Relaxed surfaces of Mn7SbAsO12 (Imma)

Miller indices refer to the conventional cell with roughly a = 6.1 Å, b = 18.8 Å, c = 8.7 Å. A slab's termination, or an adsorbate's site, needn't be the most stable one. Unless it was free, the lattice is the bulk crystal's, which may come from another functional.

A (071) slab (8 As, 56 Mn, 96 O and 8 Sb atoms, net moment 38.8 μB), relaxed in r2SCAN+U with the first 80 atoms held:
168
Lattice="6.1435 0 0 3.0717 32.2173 0 0 0 27.593" pbc="T T F"
O 3.072 4.213 11.358
Sb 3.072 15.403 11.398
O 3.072 26.58 11.441
O 1.365 10.726 11.485
O 4.778 10.726 11.485
O 6.143 27.158 11.619
As 3.072 0.383 11.733
Mn 3.072 21.118 11.704
O 3.072 17.35 11.797
Mn 3.072 6.274 11.887
O 6.143 17.774 11.927
O 1.659 1.298 12.012
O 4.485 1.298 12.012
Mn 6.143 23.118 12.32
Mn 6.143 29.16 12.33
Mn 1.536 12.778 12.453
Mn 4.608 12.778 12.453
O 6.143 7.949 12.604
O 4.438 24.2 12.579
O 7.849 24.2 12.579
Mn 1.536 3.495 12.705
Mn 4.608 3.495 12.705
O 3.072 8.277 12.705
Sb 6.143 19.608 12.693
O 3.072 30.931 12.683
O 1.706 15.018 12.807
O 4.437 15.018 12.807
O 6.143 31.27 12.788
Mn 4.608 26.433 12.946
Mn 7.679 26.433 12.946
Mn 6.143 10.064 13.055
Mn 6.143 16.093 13.077
O 1.413 5.701 13.368
O 4.73 5.701 13.368
Mn 6.143 0.715 13.492
O 6.143 21.441 13.465
O 3.072 21.86 13.594
As 6.143 6.614 13.652
Mn 3.072 18.093 13.693
O 6.143 12.066 13.778
O 3.072 12.62 13.948
O 4.777 28.486 13.899
O 7.51 28.486 13.899
O 6.143 2.77 14.031
Sb 3.072 23.811 13.988
O 4.778 19.134 14.075
O 7.509 19.134 14.075
O 3.072 3.348 14.209
As 3.072 8.79 14.323
Mn 3.072 29.525 14.294
O 3.072 25.757 14.387
Mn 3.072 14.682 14.477
O 6.143 26.181 14.517
O 1.659 9.705 14.602
O 4.485 9.705 14.602
Mn 3.072 5.35 14.92
Mn 6.143 31.526 14.91
Mn 4.608 21.185 15.043
Mn 7.679 21.185 15.043
O 1.366 0.39 15.168
O 4.777 0.39 15.168
O 6.143 16.356 15.194
O 6.143 7.12 15.273
Mn 1.536 11.902 15.295
Mn 4.608 11.902 15.295
O 3.072 16.684 15.295
Sb 6.143 28.015 15.283
O 3.072 7.46 15.378
O 4.437 23.425 15.397
O 7.85 23.425 15.397
Mn 1.536 2.623 15.536
Mn 4.608 2.623 15.536
Mn 6.143 18.472 15.645
Mn 6.143 24.5 15.666
O 1.413 14.108 15.958
O 4.73 14.108 15.958
Mn 6.143 9.122 16.082
O 6.143 29.848 16.055
As 6.143 15.021 16.242
O 3.072 30.267 16.184
Mn 6.143 6.315 7.486
O 1.627 7.513 7.51
O 4.517 7.513 7.51
O 6.143 23.466 7.688
Mn 1.539 9.423 8.081
Mn 4.605 9.423 8.081
O 3.072 4.988 8.376
O 6.143 4.844 8.7
Sb 3.072 6.849 8.735
O 1.439 11.355 8.701
O 4.705 11.355 8.701
Mn 3.072 1.608 8.951
O 6.143 28.115 9.014
O 6.143 18.781 9.248
As 6.143 24.059 9.194
O 1.498 2.59 9.276
O 4.646 2.59 9.276
O 3.072 8.797 9.352
Mn 3.072 12.315 9.359
O 6.143 9.213 9.478
Mn 6.143 29.987 9.524
Mn 6.143 20.688 9.731
O 4.78 24.999 9.699
O 7.507 24.999 9.699
Mn 1.512 4.364 9.805
Mn 4.631 4.364 9.805
Mn 6.143 14.84 9.998
O 3.072 31.8 10.022
Sb 6.143 11.142 10.084
O 1.666 15.853 10.077
O 4.478 15.853 10.077
Mn 4.707 27.169 10.094
Mn 7.58 27.169 10.094
O 6.143 32.042 10.099
O 1.719 6.431 10.22
O 4.425 6.431 10.22
Mn 6.143 1.708 10.327
O 6.143 22.665 10.291
Mn 4.684 17.944 10.361
Mn 7.603 17.944 10.361
Mn 6.143 7.43 10.542
O 6.143 12.992 10.754
O 4.457 29.498 10.794
O 7.83 29.498 10.794
Mn 3.072 24.591 10.854
O 3.072 13.434 10.986
As 3.072 30.488 11.04
Mn 3.072 9.664 11.209
O 6.143 3.809 11.305
O 4.738 20.095 11.311
O 7.549 20.095 11.311
Mn 3.072 26.687 16.12
O 6.143 10.998 16.331
O 6.143 20.498 16.289
Sb 6.143 0.048 16.635
O 1.749 4.749 16.622
O 4.394 4.749 16.622
Mn 6.143 5.561 16.588
O 3.072 12.013 16.604
O 3.072 20.939 16.662
O 4.757 27.541 16.654
O 7.53 27.541 16.654
O 6.143 1.993 16.902
As 3.072 17.119 16.937
Mn 3.072 22.989 17.132
O 3.072 2.422 17.194
O 4.45 18.099 17.186
O 7.837 18.099 17.186
Mn 3.072 13.796 17.359
Mn 4.684 29.681 17.618
Mn 7.603 29.681 17.618
O 6.143 24.962 17.69
O 6.143 15.605 17.814
O 3.072 15.765 17.916
Mn 4.72 20.408 17.905
Mn 7.567 20.408 17.905
O 4.489 31.757 17.919
O 7.798 31.757 17.919
Mn 3.072 0.563 17.989
Sb 3.072 4.199 17.967
O 4.787 22.61 18.271
O 7.5 22.61 18.271
Mn 6.143 26.941 18.264
Mn 6.143 17.552 18.457
O 6.143 28.839 18.725
As 6.143 23.557 18.778
O 6.143 19.445 18.932
O 6.143 24.148 20.286

A (112) slab (6 As, 42 Mn, 72 O and 6 Sb atoms, net moment 26 μB), relaxed in r2SCAN+U with the first 50 atoms held:
126
Lattice="10.8973 0 0 -3.883 13.385 0 0 0 25.5284" pbc="T T F"
O -1.094 10.398 10.654
Sb 9.986 0.406 10.809
Mn 8.055 7.093 10.811
O 6.281 3.802 10.961
O 4.434 10.257 11.02
Mn -1.961 12.449 11.22
O 9.082 2.106 11.354
Mn -0.263 5.742 11.36
O 1.822 9.099 11.479
O 3.686 2.15 11.565
O 7.067 8.831 11.643
O 0.763 0.813 11.823
Mn 0.803 11.007 11.8
Mn 1.64 2.647 11.904
Mn 3.35 5.946 11.989
Mn 6.333 10.816 12.017
O 6.117 0.872 12.088
O 4.329 7.727 12.092
O -1.242 7.466 12.205
O 5.476 12.818 12.427
As 6.295 4.463 12.535
As 4.51 1.082 12.597
O 7.078 5.979 12.578
Mn -1.976 9.459 12.568
Sb 3.462 9.465 12.565
O -0.159 12.953 12.552
O 1.452 6.108 12.707
O -2.73 11.455 12.937
O 4.691 4.668 13.049
O 2.592 11.203 13.042
Mn 0.602 8.108 13.117
Mn 3.583 12.979 13.144
Mn 9.176 2.893 13.229
O -0.854 4.734 13.305
Mn 6.121 7.929 13.323
O -0.132 10.102 13.479
O 7.126 3.396 13.562
O 5.099 9.83 13.654
O 1.725 3.441 13.776
Mn -3.699 13.182 13.774
Mn 8.877 6.479 13.918
O 2.496 8.671 14.11
O 4.521 1.745 14.169
Sb 0.82 5.138 14.323
Mn -1.11 11.825 14.325
O 10.048 1.604 14.535
O 8.013 8.534 14.476
Mn 3.654 3.796 14.735
O -0.084 6.838 14.868
Mn 1.468 10.474 14.874
O 8.455 6.11 7.568
O 2.956 5.734 7.868
Mn 7.376 7.676 7.946
O 0.015 4.591 8.03
O -1.882 10.431 8.024
O 5.52 4.405 8.394
Mn -0.856 6.245 8.459
O 2.516 2.967 8.609
O 0.666 9.403 8.648
Mn 7.195 10.857 8.739
Mn 1.641 1.249 8.835
Mn 4.593 5.996 8.78
O 6.312 9.138 8.771
As 0.693 13.105 8.827
O 8.106 3.067 8.877
Sb 1.753 4.72 8.998
Mn 7.27 4.756 9.054
As -0.907 9.616 9.124
O -1.635 8.02 9.211
O 5.298 1.254 9.292
O -0.28 1.47 9.26
O 3.982 7.739 9.348
O 6.398 6.501 9.514
O -0.969 13.265 9.526
Mn 4.408 3.096 9.613
Mn 9.795 3.344 9.601
O 0.768 6.469 9.592
Mn 2.006 8.147 9.574
O 4.41 13.341 9.914
O 8.982 5.18 10.085
Mn 3.382 11.701 10.071
O 1.44 12.033 10.078
Mn 7.129 1.728 10.171
O 3.247 4.881 10.332
Mn 5.409 8.422 10.31
O 7.011 12.09 10.258
O 0.6 3.868 10.547
O 1.845 0.298 15.126
O 7.447 0.43 15.052
Mn 6.383 2.314 15.156
O 2.57 5.512 15.163
O 5.287 6.919 15.179
Mn 3.248 7.392 15.549
O 7.721 5.646 15.555
Mn 5.211 10.544 15.589
O 0.669 12.239 15.599
O 6.096 12.411 15.638
Mn 1.03 2.206 15.682
O 5.418 4.227 16.022
O 0.193 4.311 16.05
Sb 9.141 0.768 16.121
Mn 9.085 4.309 16.107
As 8.161 9.15 16.087
O -1.876 10.684 16.114
Mn 3.617 0.609 16.184
As 6.146 5.917 16.334
O 3.275 10.614 16.406
O 8.177 2.594 16.577
Mn 2.468 12.691 16.634
O 6.629 9.502 16.653
O 2.695 3.196 16.796
Mn 0.116 7.621 16.752
O 0.739 9.599 16.837
Mn -2.985 12.754 16.827
O -0.154 1.174 17.135
Mn 1.966 5.063 17.126
O -1.857 8.099 17.051
O 5.367 1.531 17.167
O 1.975 7.029 17.264
Mn -0.262 11.253 17.274
Mn 4.47 3.243 17.52
O 8.047 0.101 17.654
O -1.149 12.762 17.689
Sb 2.354 9.898 18
Mn 7.096 1.749 18.075
O 1.412 11.618 18.256

A (120) slab (8 As, 56 Mn, 96 O and 8 Sb atoms, net moment 36 μB), relaxed in r2SCAN+U with the first 68 atoms held:
168
Lattice="8.797 0 0 0 22.6018 0 0 0 24.2682" pbc="T T F"
O 0.046 1.966 10.229
O 8.751 13.267 10.229
Mn 6.598 2.328 10.26
Mn 2.199 13.629 10.26
O 6.819 11.138 10.477
O 1.978 22.439 10.477
Sb 0 -0.002 10.581
As 1.061 5.648 10.581
Sb 0 11.299 10.581
As 7.736 16.949 10.581
O 6.817 0.165 10.689
O 1.98 11.466 10.689
Mn 6.598 8.981 10.909
O 0.043 9.33 10.933
Mn 2.199 20.282 10.909
O 8.754 20.631 10.933
O 4.355 9.145 11.218
O 4.442 20.446 11.218
Mn 3.246 1.175 11.343
O 2.022 6.823 11.342
Mn 5.551 12.475 11.343
O 6.775 18.124 11.342
O 6.295 6.902 11.393
Mn 4.173 6.977 11.442
O 2.502 18.203 11.393
Mn 4.624 18.278 11.442
O 0.104 4.878 11.766
O 8.693 16.179 11.766
Mn 6.598 4.824 11.877
Mn 2.199 16.125 11.877
O 4.294 4.745 11.972
O 4.503 16.046 11.972
Mn 0.216 2.647 12.296
Mn 8.581 13.948 12.296
O 6.888 2.732 12.352
O 2.371 2.807 12.401
Mn 1.153 8.462 12.403
O 1.909 14.033 12.352
O 6.426 14.108 12.401
Mn 7.644 19.763 12.403
O 0.046 0.482 12.521
O 8.751 11.783 12.521
O 4.353 0.296 12.807
Mn 6.598 0.659 12.839
O 4.444 11.597 12.807
Mn 2.199 11.959 12.839
O 6.376 9.468 13.055
O 2.421 20.769 13.055
As 3.338 3.979 13.159
Sb 4.398 9.629 13.159
As 5.459 15.279 13.159
Sb 4.399 20.93 13.159
O 2.418 9.796 13.267
O 6.379 21.097 13.267
Mn 6.598 7.311 13.487
O 4.355 7.66 13.511
Mn 2.199 18.612 13.487
O 4.442 18.961 13.511
O 0.043 7.475 13.796
O 8.754 18.776 13.796
O 2.377 5.154 13.92
Mn 7.645 10.806 13.921
O 6.42 16.454 13.92
Mn 1.152 22.106 13.921
O 6.9 5.232 13.971
Mn 0.226 5.308 14.02
O 1.897 16.533 13.971
Mn 8.571 16.608 14.02
Mn 0.172 5.479 7.432
O 6.966 5.546 7.354
O 1.985 6.207 7.363
O 1.831 16.847 7.354
Mn 8.625 16.78 7.432
O 6.812 17.508 7.363
O 8.518 3.319 7.555
O 4.526 3.558 7.585
O 0.279 14.62 7.555
O 4.271 14.858 7.585
Mn 8.242 1.291 7.693
Mn 6.583 3.808 7.716
Mn 0.555 12.592 7.693
Mn 2.214 15.109 7.716
O 2.393 1.507 7.836
As 3.242 7.319 7.785
O 6.404 12.808 7.836
As 5.555 18.62 7.785
O 6.327 1.82 7.975
O 2.47 13.121 7.975
Sb 4.317 1.69 8.13
Sb 4.48 12.991 8.13
O 4.442 11.061 8.335
O 4.355 22.362 8.335
Mn 6.538 10.598 8.391
Mn 2.259 21.899 8.391
O 8.78 10.926 8.587
O 0.017 22.227 8.587
O 2.264 8.541 8.723
O 6.533 19.842 8.723
Mn 1.283 2.896 8.829
O 6.976 8.631 8.828
Mn 7.514 14.196 8.829
O 1.821 19.932 8.828
Mn 0.236 8.55 8.931
Mn 8.561 19.851 8.931
Mn 6.413 6.601 9.122
Mn 2.384 17.902 9.122
O 4.171 6.533 9.192
O 4.626 17.834 9.192
O 0.024 6.369 9.447
O 8.773 17.67 9.447
Mn 4.193 4.465 9.632
Mn 4.604 15.766 9.632
Mn 3.219 10.057 9.726
Mn 5.578 21.358 9.726
O 6.297 4.321 9.769
O 2.035 4.475 9.833
O 2.5 15.622 9.769
O 6.762 15.775 9.833
O 4.343 2.197 9.993
O 4.454 13.498 9.993
O 4.361 3.135 14.224
O 4.436 14.436 14.224
Mn 6.66 3.19 14.381
Mn 2.137 14.491 14.381
O 0.237 3.059 14.51
O 8.56 14.36 14.51
O 6.495 0.869 14.932
O 2.302 12.17 14.932
Mn 4.222 1.025 15.001
Mn 4.575 12.326 15.001
O 4.499 10.11 15.139
O 4.298 21.411 15.139
O 1.982 0.924 15.161
Mn 3.307 6.688 15.164
O 6.815 12.225 15.161
Mn 5.49 17.989 15.164
Mn 2.19 10.21 15.368
Mn 6.607 21.511 15.368
O 8.428 9.795 15.613
O 0.369 21.096 15.613
Sb 0.023 7.86 15.697
Sb 8.773 19.16 15.697
As 1.114 2.308 15.82
As 7.683 13.609 15.82
O 6.791 7.765 15.871
O 1.934 8.226 15.864
O 2.006 19.066 15.871
O 6.863 19.527 15.864
Mn 6.231 9.663 16.021
Mn 2.566 20.964 16.021
Mn 6.494 5.651 16.107
O 8.783 6.01 16.128
Mn 2.303 16.952 16.107
O 0.014 17.311 16.128
O 4.401 5.471 16.237
O 4.396 16.772 16.237
O 2.296 3.339 16.413
O 6.247 3.663 16.391
O 6.501 14.64 16.413
O 2.55 14.964 16.391
Mn 4.314 3.575 16.466
Mn 4.483 14.876 16.466
Mn 6.7 1.734 16.861
O 4.645 1.759 16.864
O 8.766 1.777 16.921
Mn 2.097 13.035 16.861
O 0.031 13.078 16.921
O 4.152 13.06 16.864

A (132) slab (8 As, 56 Mn, 96 O and 8 Sb atoms, net moment 37.5 μB), relaxed in r2SCAN+U with the first 74 atoms held:
168
Lattice="10.8973 0 0 0.0873 15.1112 0 0 0 25.6853" pbc="T T F"
Mn 7.17 2.488 10.418
Mn 10.784 1.827 10.459
Mn 3.726 5.005 10.516
Sb 9.164 5.006 10.51
O 7.524 6.151 10.452
O 9.447 8.909 10.453
O 8.885 1.1 10.573
O 3.614 1.267 10.645
O 10.801 3.859 10.57
Mn 0.272 7.523 10.609
Mn 7.553 8.183 10.566
Mn 7.532 11.899 10.642
O 2.042 13.72 10.723
O 7.437 13.933 10.685
Mn 5.5 14.949 10.671
O 1.872 6.096 10.762
O 8.198 3.86 11.815
O 1.24 8.935 11.908
Mn 4.773 10.157 11.908
O 1.227 1.31 12.037
As 2.832 1.864 12.039
Mn 6.305 4.99 11.975
O 10.031 6.084 11.953
O 6.58 1.048 12.07
O 2.818 3.57 12.077
Mn 2.86 7.508 12.073
O 2.876 11.446 12.054
As 2.866 13.152 12.094
O 4.472 13.702 12.103
O 10.016 13.97 12.061
Sb 8.341 15.063 12.067
Mn 0.926 4.864 12.217
O 4.46 6.074 12.238
O 6.562 8.93 12.181
Mn 10.303 10.025 12.165
O 8.404 11.158 12.319
O 9.159 1.084 13.445
O 3.663 1.3 13.408
O 3.838 8.927 13.366
Mn 0.191 0.062 13.467
Mn 9.073 3.116 13.497
Mn 5.439 7.493 13.531
O 2.079 13.749 13.486
Mn 9.053 6.833 13.572
Mn 1.994 10.011 13.629
Sb 7.432 10.011 13.623
O 5.792 11.156 13.565
O 7.715 13.914 13.566
O 7.154 6.105 13.686
O 9.069 8.864 13.683
Mn 9.437 12.528 13.722
Mn 5.821 13.189 13.679
Mn 5.713 1.794 13.755
O 0.223 3.614 13.836
O 5.618 3.827 13.798
Mn 3.681 4.843 13.784
O 1.883 6.272 13.758
O 0.14 11.101 13.875
O 6.467 8.865 14.928
Mn 2.954 0.051 15.021
O 10.406 13.94 15.021
O 10.393 6.315 15.15
Mn 4.573 9.996 15.088
O 8.3 11.089 15.066
O 1.057 1.34 15.167
As 1.047 3.046 15.207
O 2.653 3.596 15.216
O 8.197 3.864 15.174
Sb 6.522 4.957 15.18
O 4.848 6.053 15.183
As 1.1 6.869 15.152
O 1.086 8.575 15.19
Mn 1.128 12.513 15.186
Mn 8.571 15.031 15.278
O 2.093 6.061 7.332
Sb 0.033 0.006 7.408
Mn 3.784 5.14 7.401
O 7.275 5.986 7.376
O 10.471 11.308 7.402
O 0.505 3.507 7.452
O 5.373 3.997 7.476
Mn 1.88 7.915 7.515
O 5.598 11.419 7.539
O 3.811 8.607 7.635
Mn 8.835 12.663 7.583
O 7.449 14.144 7.635
Mn 5.634 15.076 7.601
Mn 2.084 2.412 7.689
Mn 9.556 3.135 7.725
O 8.832 8.947 7.656
O 1.738 13.863 7.682
O 9.159 1.184 7.836
O 3.854 1.252 7.798
Mn 8.829 6.943 7.817
Mn 7.024 9.97 7.759
Mn 1.42 11.965 7.842
Mn 6.504 4.985 8.622
O 10.037 13.93 8.722
Mn 1.082 4.989 8.817
O 0.788 9.001 8.769
O 0.943 1.005 8.887
Mn 4.713 2.602 8.87
O 3.056 3.741 8.917
Sb 9.984 10.027 8.852
O 3.111 11.359 8.873
As 4.715 11.939 8.866
O 4.65 13.666 8.912
Mn 8.157 0.081 8.971
As 4.575 8.092 9.026
O 8.312 11.18 8.952
O 8.3 3.875 9.11
O 4.645 6.399 9.094
O 6.179 8.664 9.067
Mn 2.811 14.934 9.091
O 6.148 1.169 9.175
O 10.135 6.146 9.167
O 5.6 3.867 10.103
O 0.12 11.194 10.15
Mn 2.018 10.135 10.35
O 5.485 11.432 10.296
O 3.778 8.752 10.397
Mn 10.923 13.215 10.434
O 2.828 11.302 15.282
O 4.638 13.838 15.312
O 6.539 0.934 15.433
Mn 10.018 9.792 15.468
O 7.671 6.147 16.35
O 2.071 6.376 16.408
O 1.91 14.059 16.414
O 7.121 13.488 16.547
O 0.294 3.635 16.621
Mn 9.465 5.026 16.585
Mn 3.654 12.49 16.648
O 4.037 1.156 16.736
O 0.13 11.236 16.744
O 5.33 11.283 16.669
Mn 0.22 14.934 16.748
O 5.95 3.897 16.781
Sb 5.647 14.872 16.779
O 9.339 0.777 16.922
Mn 7.259 7.969 16.949
O 9.232 8.414 16.907
O 3.917 8.825 16.936
Mn 7.224 11.444 16.881
Mn 7.422 2.286 17.007
Mn 3.935 3.263 17.001
Mn 1.854 9.805 17.045
Mn 4.157 6.641 17.144
O 6.858 9.654 17.666
O 3.09 11.273 17.938
O 4.352 13.871 17.92
Mn 2.661 0.103 18.025
Mn 10.219 2.335 18.039
O 8.602 3.682 18.027
Mn 1.47 5.276 17.999
O 10.496 6.08 18.017
O 6.745 0.548 18.111
O 0.883 1.012 18.056
O 3.342 4.818 18.052
O 6.013 6.947 18.054
O 8.612 11.877 18.097
Mn 8.413 14.187 18.078
Mn 7.011 5.184 18.184
O 0.782 8.522 18.164
Sb 4.8 10.02 18.246
O 10.415 13.59 18.158
As 10.378 11.826 18.336
As 10.133 7.849 18.405

A (001) slab (4 As, 28 Mn, 48 O and 4 Sb atoms, net moment 16 μB), relaxed in r2SCAN with the first 24 atoms held:
84
Lattice="6.1307 0 0 0 18.8488 0 0 0 23.021" pbc="T T F"
Mn 0 10.801 10.371
Mn 0 17.463 10.373
As 0 14.14 10.456
Mn 3.065 12.575 11.285
Mn 3.065 15.711 11.299
O 1.415 14.142 11.414
O 4.715 14.142 11.414
Sb 3.065 0.003 11.512
Sb 3.065 9.428 11.509
O 1.698 10.891 11.466
O 4.432 10.891 11.466
O 1.7 17.389 11.462
O 4.43 17.389 11.462
O 1.698 1.466 11.555
O 4.432 1.466 11.555
O 1.415 4.718 11.607
O 4.715 4.718 11.607
O 1.7 7.965 11.559
O 4.43 7.965 11.559
Mn 3.065 3.15 11.736
Mn 3.065 6.287 11.722
As 0 4.716 12.565
Mn 0 8.039 12.648
Mn 0 1.376 12.65
Sb 0 9.647 7.124
O 1.324 11.05 7.312
O 4.807 11.05 7.312
O 1.596 14.169 7.292
O 4.534 14.169 7.292
Mn 0 12.757 7.449
Mn 0 16.076 7.521
O 1.484 17.308 7.703
O 4.647 17.308 7.703
As 3.065 14.163 8.153
Mn 3.065 10.878 8.297
Mn 3.065 17.399 8.388
O 0 9.143 9.071
O 0 3.191 9.169
O 0 6.189 9.211
O 3.065 12.775 9.176
O 3.065 15.518 9.207
Mn 1.437 1.706 9.401
Mn 4.693 1.706 9.401
Mn 1.468 4.651 9.398
Mn 4.663 4.651 9.398
O 3.065 0.23 9.494
O 0 0.424 9.532
O 3.065 3.126 9.547
O 3.065 6.119 9.55
Mn 1.491 7.581 9.459
Mn 4.64 7.581 9.459
O 3.065 9.156 9.499
O 0 12.716 9.55
O 0 15.546 9.562
O 0 3.291 13.471
O 0 6.122 13.459
O 3.065 9.654 13.527
O 0 9.848 13.489
O 3.065 12.55 13.474
O 3.065 15.543 13.471
O 3.065 18.581 13.522
Mn 1.437 11.13 13.62
Mn 4.693 11.13 13.62
Mn 1.468 14.075 13.623
Mn 4.663 14.075 13.623
Mn 1.491 17.005 13.562
Mn 4.64 17.005 13.562
O 3.065 3.35 13.845
O 3.065 6.094 13.814
O 0 15.614 13.81
O 0 12.616 13.852
O 0 18.567 13.95
Mn 3.065 7.975 14.633
Mn 3.065 1.453 14.724
As 3.065 4.739 14.868
O 1.484 7.883 15.318
O 4.647 7.883 15.318
Mn 0 6.651 15.5
Mn 0 3.333 15.572
O 1.324 1.626 15.709
O 4.807 1.626 15.709
O 1.596 4.744 15.729
O 4.534 4.744 15.729
Sb 0 0.223 15.897

A (001) slab (4 As, 28 Mn, 48 O and 4 Sb atoms, net moment 16 μB), relaxed in r2SCAN with the first 49 atoms held:
84
Lattice="6.1307 0 0 0 18.8488 0 0 0 23.021" pbc="T T F"
Sb 0 9.647 5.874
O 1.596 14.169 6.042
O 4.534 14.169 6.042
O 1.324 11.05 6.062
O 4.807 11.05 6.062
Mn 0 12.757 6.199
Mn 0 16.076 6.271
O 1.484 17.308 6.453
O 4.647 17.308 6.453
As 3.065 14.163 6.903
Mn 3.065 10.878 7.047
Mn 3.065 17.399 7.138
O 0 9.143 7.821
O 0 3.191 7.919
O 3.065 12.775 7.926
O 0 6.189 7.961
O 3.065 15.518 7.957
Mn 1.468 4.651 8.148
Mn 4.663 4.651 8.148
O 3.065 0.23 8.244
Mn 1.437 1.706 8.151
Mn 4.693 1.706 8.151
Mn 1.491 7.581 8.209
Mn 4.64 7.581 8.209
O 3.065 9.156 8.249
O 0 0.424 8.282
O 3.065 3.126 8.297
O 3.065 6.119 8.3
O 0 12.716 8.3
O 0 15.546 8.312
Mn 0 10.801 9.121
Mn 0 17.463 9.123
As 0 14.14 9.206
Mn 3.065 12.575 10.035
Mn 3.065 15.711 10.049
O 1.698 10.891 10.216
O 4.432 10.891 10.216
O 1.415 14.142 10.164
O 4.715 14.142 10.164
O 1.7 17.389 10.212
O 4.43 17.389 10.212
Sb 3.065 0.003 10.262
O 1.698 1.466 10.305
O 4.432 1.466 10.305
O 1.7 7.965 10.309
O 4.43 7.965 10.309
Sb 3.065 9.428 10.259
O 1.415 4.718 10.357
O 4.715 4.718 10.357
Mn 3.065 3.165 10.485
Mn 3.065 6.319 10.479
As 0 4.682 11.278
Mn 0 1.306 11.377
Mn 0 8.123 12.061
O 0 3.253 12.195
O 0 6.056 12.207
O 3.065 12.629 12.218
O 3.065 15.575 12.231
O 3.065 9.695 12.28
O 0 9.955 12.297
Mn 1.452 11.232 12.34
Mn 4.678 11.232 12.34
Mn 1.494 17.021 12.314
Mn 4.637 17.021 12.314
O 3.065 18.583 12.277
Mn 1.469 14.123 12.369
Mn 4.662 14.123 12.369
O 3.065 3.315 12.638
O 3.065 6.027 12.58
O 0 12.68 12.612
O 0 15.644 12.567
O 0 18.564 12.73
Mn 3.065 7.917 13.206
Mn 3.065 1.416 13.496
As 3.065 4.698 13.648
O 1.336 7.872 13.679
O 4.794 7.872 13.679
Mn 0 6.484 14.239
Mn 0 3.285 14.288
O 1.327 1.607 14.493
O 4.804 1.607 14.493
O 1.591 4.739 14.519
O 4.54 4.739 14.519
Sb 0 0.205 14.676

A (001) slab with CO added as an adsorbate (4 As, 1 C, 28 Mn, 49 O and 4 Sb atoms, net moment 16 μB), relaxed in r2SCAN with the first 49 atoms held:
86
Lattice="6.1307 0 0 0 18.8488 0 0 0 23.021" pbc="T T F"
Sb 0 9.647 5.874
O 1.596 14.169 6.042
O 4.534 14.169 6.042
O 1.324 11.05 6.062
O 4.807 11.05 6.062
Mn 0 12.757 6.199
Mn 0 16.076 6.271
O 1.484 17.308 6.453
O 4.647 17.308 6.453
As 3.065 14.163 6.903
Mn 3.065 10.878 7.047
Mn 3.065 17.399 7.138
O 0 9.143 7.821
O 0 3.191 7.919
O 3.065 12.775 7.926
O 0 6.189 7.961
O 3.065 15.518 7.957
Mn 1.468 4.651 8.148
Mn 4.663 4.651 8.148
O 3.065 0.23 8.244
Mn 1.437 1.706 8.151
Mn 4.693 1.706 8.151
Mn 1.491 7.581 8.209
Mn 4.64 7.581 8.209
O 3.065 9.156 8.249
O 0 0.424 8.282
O 3.065 3.126 8.297
O 3.065 6.119 8.3
O 0 12.716 8.3
O 0 15.546 8.312
Mn 0 10.801 9.121
Mn 0 17.463 9.123
As 0 14.14 9.206
Mn 3.065 12.575 10.035
Mn 3.065 15.711 10.049
O 1.698 10.891 10.216
O 4.432 10.891 10.216
O 1.415 14.142 10.164
O 4.715 14.142 10.164
O 1.7 17.389 10.212
O 4.43 17.389 10.212
Sb 3.065 0.003 10.262
O 1.698 1.466 10.305
O 4.432 1.466 10.305
O 1.7 7.965 10.309
O 4.43 7.965 10.309
Sb 3.065 9.428 10.259
O 1.415 4.718 10.357
O 4.715 4.718 10.357
Mn 3.065 3.165 10.479
Mn 3.07 6.298 10.492
As 6.13 4.682 11.299
Mn 0 1.304 11.382
Mn 0.029 8.137 11.961
O 6.119 3.236 12.187
O 3.047 12.594 12.228
O 3.036 15.56 12.229
O 6.124 6.032 12.266
O 3.159 9.718 12.281
O 6.012 10.029 12.307
Mn 4.665 11.26 12.323
Mn 1.49 17.019 12.316
Mn 4.635 17.024 12.312
O 3.069 18.572 12.274
Mn 1.489 11.165 12.386
Mn 1.411 14.084 12.352
Mn 4.61 14.164 12.386
O 3.038 3.292 12.59
O 3.085 6.017 12.595
O 5.987 12.675 12.612
O 6.126 15.634 12.563
O 0.003 18.548 12.723
Mn 3.133 7.906 13.181
Mn 3.054 1.414 13.495
O 1.378 7.968 13.547
As 3.049 4.653 13.636
O 4.813 7.864 13.756
Mn 6.104 3.297 14.287
Mn 0.101 6.653 14.286
O 1.315 1.605 14.484
O 4.794 1.581 14.482
O 4.47 4.622 14.548
O 1.576 4.71 14.486
Sb 0 0.197 14.673
C 5.988 6.496 16.381
O 5.653 6.643 17.451
